Relaxed structures: Fd-3m LiZn(111) on P6/mmm TaB2(10-12)

6 cells of LiZn(111) on 5 of TaB2(10-12), with [10-1] along [14-5-3]; the film is strained by +2.6% and −1.7% in the plane and +0.1% along its normal. The learned potential PET-MAD placed the film on the substrate, for up to three pairs of terminations. DFT then relaxed up to 6 Å on each side of the interface, with the rest of the substrate held and the rest of the film rigid, and the same atoms of each slab alone.

The interface (80 B, 48 Li, 40 Ta and 48 Zn atoms), relaxed in r2SCAN+rVV10:
216
Lattice="-6.1639 6.2812 0 -9.2459 -6.2812 0 0 0 38.4" pbc="T T F"
B -12.325 -1.832 6.839
B -9.243 -1.832 6.839
B -6.162 -1.832 6.839
B -3.079 -1.832 6.839
B -6.161 4.449 6.839
B -13.867 -1.044 7.093
B -10.785 -1.044 7.093
B -7.703 -1.044 7.093
B -4.621 -1.044 7.093
B -1.539 -1.044 7.093
Ta -10.786 -3.307 7.669
Ta -7.704 -3.307 7.669
Ta -10.786 2.974 7.669
Ta -7.704 2.974 7.669
Ta -4.622 2.974 7.669
B -13.868 0.523 7.893
B -10.786 0.523 7.893
B -7.704 0.523 7.893
B -4.622 0.523 7.893
B -1.54 0.523 7.893
B -9.245 -5.014 8.345
B -12.327 1.267 8.345
B -9.245 1.267 8.345
B -6.163 1.267 8.345
B -3.081 1.267 8.345
Ta -12.327 -1.071 9.025
Ta -9.245 -1.071 9.025
Ta -6.163 -1.071 9.025
Ta -3.081 -1.071 9.025
Ta -6.163 5.211 9.025
B -9.246 -3.492 9.454
B -6.164 -3.492 9.454
B -9.246 2.789 9.454
B -6.164 2.789 9.454
B -3.082 2.789 9.454
B -10.787 -2.704 9.917
B -7.705 -2.704 9.917
B -4.623 -2.704 9.917
B -7.705 3.577 9.917
B -4.623 3.577 9.917
Ta -7.704 -5.084 10.351
Ta -10.786 1.198 10.351
Ta -7.704 1.198 10.351
Ta -4.622 1.198 10.351
Ta -1.54 1.198 10.351
B -13.869 -1.165 10.852
B -10.787 -1.165 10.852
B -7.705 -1.165 10.852
B -4.623 -1.165 10.852
B -7.705 5.116 10.852
B -12.328 -0.404 11.31
B -9.246 -0.404 11.31
B -6.164 -0.403 11.31
B -3.082 -0.403 11.31
B -6.164 5.878 11.31
Ta -12.328 -2.792 11.764
Ta -9.246 -2.792 11.764
Ta -6.164 -2.792 11.764
Ta -9.246 3.489 11.764
Ta -6.164 3.489 11.764
B -9.246 -5.173 12.232
B -12.326 1.106 12.233
B -9.245 1.105 12.239
B -6.163 1.106 12.234
B -3.082 1.106 12.242
B -10.79 -4.42 12.696
B -7.708 -4.423 12.694
B -10.786 1.859 12.696
B -7.709 1.859 12.7
B -4.623 1.859 12.699
Ta -13.866 -0.533 13.168
Ta -10.787 -0.53 13.171
Ta -7.701 -0.531 13.177
Ta -4.626 -0.532 13.178
Ta -1.543 -0.534 13.169
B -10.787 -2.896 13.647
B -7.706 -2.893 13.646
B -4.625 -2.898 13.644
B -7.706 3.382 13.646
B -4.62 3.385 13.643
B -12.332 -2.153 14.119
B -9.248 -2.15 14.12
B -6.172 -2.146 14.116
B -9.247 4.128 14.12
B -6.165 4.126 14.115
Ta -9.248 -4.526 14.542
Ta -12.33 1.746 14.543
Ta -6.168 1.751 14.55
Ta -9.251 1.754 14.557
Ta -3.085 1.756 14.553
B -3.091 -0.615 15.045
B -6.161 5.657 15.03
B -12.322 -0.619 15.062
B -9.248 -0.615 15.055
B -6.17 -0.607 15.078
B -13.861 0.134 15.486
B -10.794 0.141 15.507
B -7.711 0.145 15.521
B -4.628 0.15 15.524
B -1.548 0.149 15.474
Ta -10.782 -2.253 15.942
Ta -4.652 -2.252 15.918
Ta -7.705 -2.244 15.936
Ta -7.71 4.039 15.949
Ta -4.61 4.033 15.937
B -7.695 -4.578 16.427
B -10.775 -4.557 16.507
B -10.813 1.705 16.497
B -7.717 1.717 16.499
B -4.616 1.745 16.509
B -6.182 2.436 16.844
B -9.229 -3.861 16.875
B -6.178 -3.856 16.894
B -9.277 2.408 16.912
B -3.064 2.456 16.935
Ta -9.243 -6.147 17.182
Ta -3.06 0.176 17.224
Ta -12.329 0.123 17.282
Ta -9.267 0.156 17.255
Ta -6.172 0.205 17.303
Zn -3.366 -2.227 18.29
Li -9.274 -2.361 18.506
Li -6.084 -2.253 18.646
Li -7.719 2.279 18.648
Li -4.782 2.406 18.571
Zn -7.746 -4.437 18.724
Zn -11.983 -2.255 18.701
Li -10.6 -4.434 18.779
Li -10.872 2.033 18.777
Zn -7.331 4.867 18.951
Zn -14.104 -1.059 19.159
Zn -7.901 -0.569 19.427
Zn -4.315 -0.059 19.532
Zn -10.553 -0.339 19.679
Zn -6.329 1.032 20.38
Zn -3.11 2.155 20.489
Zn -7.731 -2.91 20.591
Zn -3.586 -2.241 20.634
Li -12.798 0.723 20.771
Li -9.041 1.484 20.949
Li -1.952 -0.172 21.047
Li -5.379 3.329 21.048
Li -10.239 -2.537 21.122
Li -5.924 -1.308 21.233
Li -9.195 -4.893 21.843
Li -12.513 -1.682 21.8
Li -8.383 -0.776 22.032
Li -11.415 2.521 22.016
Li -7.565 3.515 21.98
Li -4.292 0.476 22.116
Zn -10.757 0.046 22.774
Zn -6.707 1.134 22.859
Zn -2.455 2.146 22.895
Zn -5.622 5.31 22.924
Zn -7.652 -3.092 22.995
Zn -3.606 -1.971 23.028
Zn -10.076 -2.348 23.731
Zn -5.967 -1.301 23.731
Zn -1.858 -0.254 23.731
Zn -13.158 0.793 23.731
Zn -9.049 1.84 23.731
Zn -4.94 2.887 23.731
Li -9.391 -4.79 24.61
Li -12.473 -1.65 24.61
Li -8.364 -0.603 24.61
Li -4.255 0.444 24.61
Li -11.446 2.538 24.61
Li -7.337 3.585 24.61
Li -7.679 -3.046 25.488
Li -3.57 -1.999 25.488
Li -10.761 0.095 25.488
Li -6.652 1.142 25.488
Li -2.542 2.189 25.488
Li -5.624 5.33 25.488
Zn -10.076 -2.348 26.366
Zn -5.967 -1.301 26.366
Zn -1.858 -0.254 26.366
Zn -13.158 0.793 26.366
Zn -9.049 1.84 26.366
Zn -4.94 2.887 26.366
Zn -9.382 -4.764 27.269
Zn -12.464 -1.623 27.269
Zn -8.355 -0.576 27.269
Zn -4.246 0.47 27.269
Zn -11.437 2.564 27.269
Zn -7.328 3.611 27.269
Li -7.663 -2.993 27.977
Li -3.554 -1.947 27.977
Li -10.745 0.147 27.977
Li -6.636 1.194 27.977
Li -2.526 2.241 27.977
Li -5.608 5.382 27.977
Li -10.052 -2.268 28.989
Li -5.943 -1.221 28.989
Li -1.833 -0.174 28.989
Li -13.134 0.873 28.989
Li -9.025 1.92 28.989
Li -4.915 2.967 28.989
Zn -9.362 -4.697 29.995
Zn -12.444 -1.557 29.995
Zn -8.335 -0.51 29.995
Zn -4.225 0.537 29.995
Zn -11.416 2.631 29.995
Zn -7.307 3.678 29.995
Zn -7.64 -2.921 30.463
Zn -3.53 -1.874 30.463
Zn -10.722 0.219 30.463
Zn -6.612 1.266 30.463
Zn -2.503 2.313 30.463
Zn -5.585 5.454 30.463
Li -10.026 -2.202 31.657
Li -5.917 -1.156 31.657
Li -1.807 -0.109 31.657
Li -13.108 0.938 31.657
Li -8.999 1.985 31.657
Li -4.889 3.032 31.657

The strained slab of Fd-3m LiZn(111) alone (48 Li and 48 Zn atoms), relaxed in r2SCAN+rVV10:
96
Lattice="-6.1639 6.2812 0 -9.2459 -6.2812 0 0 0 26.88" pbc="T T F"
Li -10.091 -2.503 6.778
Li -5.982 -1.456 6.778
Li -1.872 -0.409 6.778
Li -13.173 0.638 6.778
Li -9.064 1.685 6.778
Li -4.954 2.732 6.778
Zn -9.39 -4.913 7.953
Zn -12.472 -1.773 7.953
Zn -8.362 -0.726 7.953
Zn -4.253 0.321 7.953
Zn -11.444 2.415 7.953
Zn -7.335 3.462 7.953
Zn -7.675 -3.168 8.471
Zn -3.565 -2.121 8.471
Zn -10.757 -0.027 8.471
Zn -6.647 1.02 8.471
Zn -2.538 2.067 8.471
Zn -5.62 5.207 8.471
Li -10.07 -2.434 9.471
Li -5.961 -1.387 9.471
Li -1.852 -0.34 9.471
Li -13.152 0.706 9.471
Li -9.043 1.753 9.471
Li -4.934 2.8 9.471
Li -9.375 -4.834 10.453
Li -12.457 -1.693 10.453
Li -8.347 -0.646 10.453
Li -4.238 0.401 10.453
Li -11.43 2.494 10.453
Li -7.32 3.541 10.453
Zn -7.651 -3.058 11.178
Zn -3.542 -2.011 11.178
Zn -10.733 0.083 11.178
Zn -6.624 1.13 11.178
Zn -2.515 2.177 11.178
Zn -5.597 5.317 11.178
Zn -10.053 -2.344 12.122
Zn -5.944 -1.297 12.122
Zn -1.835 -0.25 12.122
Zn -13.135 0.797 12.122
Zn -9.026 1.844 12.122
Zn -4.917 2.891 12.122
Li -9.368 -4.787 13.001
Li -12.45 -1.646 13.001
Li -8.341 -0.599 13.001
Li -4.232 0.448 13.001
Li -11.423 2.542 13.001
Li -7.314 3.588 13.001
Li -7.656 -3.042 13.879
Li -3.547 -1.995 13.879
Li -10.738 0.099 13.879
Li -6.629 1.146 13.879
Li -2.52 2.193 13.879
Li -5.601 5.333 13.879
Zn -10.053 -2.344 14.757
Zn -5.944 -1.297 14.757
Zn -1.835 -0.25 14.757
Zn -13.135 0.797 14.757
Zn -9.026 1.844 14.757
Zn -4.917 2.891 14.757
Zn -9.359 -4.76 15.66
Zn -12.441 -1.619 15.66
Zn -8.332 -0.573 15.66
Zn -4.223 0.474 15.66
Zn -11.414 2.568 15.66
Zn -7.305 3.615 15.66
Li -7.64 -2.99 16.368
Li -3.531 -1.943 16.368
Li -10.722 0.151 16.368
Li -6.613 1.198 16.368
Li -2.503 2.245 16.368
Li -5.585 5.385 16.368
Li -10.029 -2.264 17.38
Li -5.92 -1.217 17.38
Li -1.81 -0.17 17.38
Li -13.111 0.877 17.38
Li -9.002 1.923 17.38
Li -4.892 2.97 17.38
Zn -9.339 -4.693 18.387
Zn -12.421 -1.553 18.387
Zn -8.312 -0.506 18.387
Zn -4.202 0.541 18.387
Zn -11.394 2.635 18.387
Zn -7.284 3.682 18.387
Zn -7.617 -2.918 18.854
Zn -3.507 -1.871 18.854
Zn -10.699 0.223 18.854
Zn -6.589 1.27 18.854
Zn -2.48 2.317 18.854
Zn -5.562 5.458 18.854
Li -10.003 -2.199 20.048
Li -5.894 -1.152 20.048
Li -1.785 -0.105 20.048
Li -13.085 0.942 20.048
Li -8.976 1.989 20.048
Li -4.867 3.036 20.048

The interface (80 B, 48 Li, 40 Ta and 48 Zn atoms), relaxed in r2SCAN+rVV10:
216
Lattice="-6.1639 6.2812 0 -9.2459 -6.2812 0 0 0 38.4" pbc="T T F"
Ta -9.248 -5.699 6.908
Ta -12.33 0.583 6.908
Ta -9.248 0.583 6.908
Ta -6.166 0.583 6.908
Ta -3.084 0.583 6.908
B -12.327 -1.769 7.254
B -9.245 -1.769 7.254
B -6.163 -1.769 7.254
B -3.081 -1.769 7.254
B -6.163 4.513 7.254
B -13.868 -1.079 7.417
B -10.786 -1.079 7.417
B -7.704 -1.079 7.417
B -4.622 -1.079 7.417
B -7.704 5.202 7.417
Ta -10.786 -3.342 8.181
Ta -7.704 -3.342 8.181
Ta -10.786 2.94 8.181
Ta -7.704 2.939 8.181
Ta -4.622 2.94 8.181
B -13.869 0.521 8.62
B -10.787 0.521 8.62
B -7.705 0.521 8.62
B -4.623 0.521 8.62
B -1.541 0.521 8.62
B -9.246 -4.976 9.069
B -12.328 1.305 9.069
B -9.246 1.305 9.069
B -6.164 1.305 9.069
B -3.082 1.305 9.069
Ta -12.327 -1.068 9.552
Ta -9.245 -1.068 9.552
Ta -6.163 -1.068 9.552
Ta -3.081 -1.068 9.552
Ta -6.163 5.213 9.552
B -9.246 -3.441 10.012
B -6.164 -3.441 10.012
B -9.246 2.84 10.012
B -6.164 2.84 10.012
B -3.082 2.84 10.012
B -10.787 -2.674 10.469
B -7.705 -2.674 10.469
B -4.623 -2.674 10.469
B -7.705 3.607 10.469
B -4.623 3.607 10.469
Ta -7.704 -5.058 10.922
Ta -10.786 1.223 10.922
Ta -7.704 1.223 10.922
Ta -4.622 1.223 10.922
Ta -1.54 1.223 10.922
B -13.869 -1.157 11.402
B -10.787 -1.157 11.402
B -7.705 -1.157 11.402
B -4.623 -1.157 11.402
B -7.705 5.125 11.402
B -12.328 -0.408 11.87
B -9.246 -0.408 11.87
B -6.164 -0.408 11.87
B -3.082 -0.408 11.87
B -6.164 5.874 11.87
Ta -12.329 -2.796 12.356
Ta -9.247 -2.796 12.359
Ta -6.165 -2.799 12.355
Ta -9.248 3.488 12.361
Ta -6.166 3.484 12.361
B -9.245 -5.167 12.806
B -12.327 1.111 12.801
B -9.243 1.112 12.801
B -6.162 1.115 12.801
B -3.079 1.114 12.802
B -10.789 -4.406 13.273
B -7.71 -4.407 13.272
B -10.788 1.872 13.269
B -7.707 1.875 13.269
B -4.623 1.875 13.268
Ta -13.873 -0.51 13.729
Ta -10.789 -0.516 13.719
Ta -7.711 -0.512 13.711
Ta -4.626 -0.509 13.714
Ta -1.544 -0.505 13.719
B -10.787 -2.879 14.228
B -7.706 -2.878 14.22
B -4.624 -2.875 14.216
B -7.706 3.409 14.222
B -4.624 3.406 14.225
B -12.331 -2.108 14.693
B -9.252 -2.107 14.701
B -6.166 -2.108 14.683
B -9.25 4.175 14.695
B -6.169 4.177 14.7
Ta -9.248 -4.495 15.145
Ta -12.33 1.783 15.118
Ta -9.249 1.786 15.13
Ta -6.167 1.799 15.117
Ta -3.083 1.777 15.124
B -12.327 -0.593 15.703
B -9.244 -0.58 15.69
B -6.167 -0.577 15.655
B -3.084 -0.584 15.7
B -6.174 5.702 15.692
B -13.874 0.152 16.133
B -10.791 0.155 16.129
B -7.698 0.159 16.104
B -4.631 0.159 16.121
B -1.55 0.165 16.124
Ta -10.79 -2.237 16.469
Ta -7.696 -2.226 16.453
Ta -4.622 -2.223 16.46
Ta -4.629 4.038 16.467
Ta -7.715 4.051 16.474
B -7.705 -4.586 17.013
B -10.784 1.694 16.989
B -7.69 1.695 17.013
B -4.617 1.697 17.029
B -10.807 -4.582 17.061
B -6.154 -3.834 17.404
B -6.165 2.451 17.427
B -3.104 2.462 17.426
B -9.244 -3.841 17.452
B -9.244 2.397 17.472
Li -9.25 -6.063 17.944
Li -12.408 0.066 17.879
Li -9.146 0.129 17.855
Li -3.113 0.105 17.884
Zn -6.004 0.221 18.224
Zn -9.309 -2.341 19
Zn -6.077 -2.074 18.964
Li -10.946 1.978 19.014
Zn -6.111 4.238 18.96
Li -7.534 2.072 19.074
Zn -9.326 3.93 19.087
Zn -11.141 -4.323 19.234
Zn -7.545 -4.067 19.157
Zn -4.622 2.245 19.32
Zn -10.617 -0.543 19.796
Zn -1.699 -0.586 20.155
Li -4.567 -0.416 20.446
Zn -12.846 0.364 20.507
Li -12.423 -2.247 20.62
Li -7.936 -0.785 20.604
Zn -9.249 1.543 20.655
Li -9.322 -4.963 20.953
Li -5.468 -3.571 21.167
Li -7.264 3.373 21.173
Li -2.8 1.588 21.645
Li -5.499 5.135 21.734
Li -7.781 -3.14 21.778
Li -6.443 1.004 21.829
Li -3.435 -2.198 21.902
Li -10.777 0.014 22.149
Zn -10.119 -2.56 22.793
Zn -1.706 -0.47 22.806
Zn -5.921 -1.453 22.859
Zn -13.197 0.72 22.923
Zn -4.87 2.783 22.898
Zn -8.892 1.69 22.999
Zn -9.34 -4.926 23.67
Zn -12.422 -1.785 23.67
Zn -8.312 -0.738 23.67
Zn -4.203 0.309 23.67
Zn -11.394 2.402 23.67
Zn -7.285 3.449 23.67
Li -7.627 -3.181 24.549
Li -3.518 -2.134 24.549
Li -10.709 -0.04 24.549
Li -6.6 1.007 24.549
Li -2.491 2.054 24.549
Li -5.573 5.194 24.549
Li -10.024 -2.483 25.427
Li -5.915 -1.436 25.427
Li -1.806 -0.389 25.427
Li -13.107 0.658 25.427
Li -8.997 1.705 25.427
Li -4.888 2.751 25.427
Zn -9.34 -4.926 26.305
Zn -12.422 -1.785 26.305
Zn -8.312 -0.738 26.305
Zn -4.203 0.309 26.305
Zn -11.394 2.402 26.305
Zn -7.285 3.449 26.305
Zn -7.619 -3.155 27.208
Zn -3.509 -2.108 27.208
Zn -10.7 -0.014 27.208
Zn -6.591 1.033 27.208
Zn -2.482 2.08 27.208
Zn -5.564 5.221 27.208
Li -10.008 -2.431 27.916
Li -5.899 -1.384 27.916
Li -1.79 -0.337 27.916
Li -13.09 0.71 27.916
Li -8.981 1.757 27.916
Li -4.872 2.804 27.916
Li -9.315 -4.846 28.928
Li -12.397 -1.705 28.928
Li -8.288 -0.658 28.928
Li -4.179 0.389 28.928
Li -11.37 2.482 28.928
Li -7.261 3.529 28.928
Zn -7.598 -3.088 29.934
Zn -3.489 -2.041 29.934
Zn -10.68 0.053 29.934
Zn -6.571 1.1 29.934
Zn -2.461 2.147 29.934
Zn -5.543 5.287 29.934
Zn -9.985 -2.359 30.402
Zn -5.876 -1.312 30.402
Zn -1.766 -0.265 30.402
Zn -13.067 0.782 30.402
Zn -8.958 1.829 30.402
Zn -4.848 2.876 30.402
Li -9.29 -4.78 31.596
Li -12.371 -1.64 31.596
Li -8.262 -0.593 31.596
Li -4.153 0.454 31.596
Li -11.344 2.548 31.596
Li -7.235 3.595 31.596
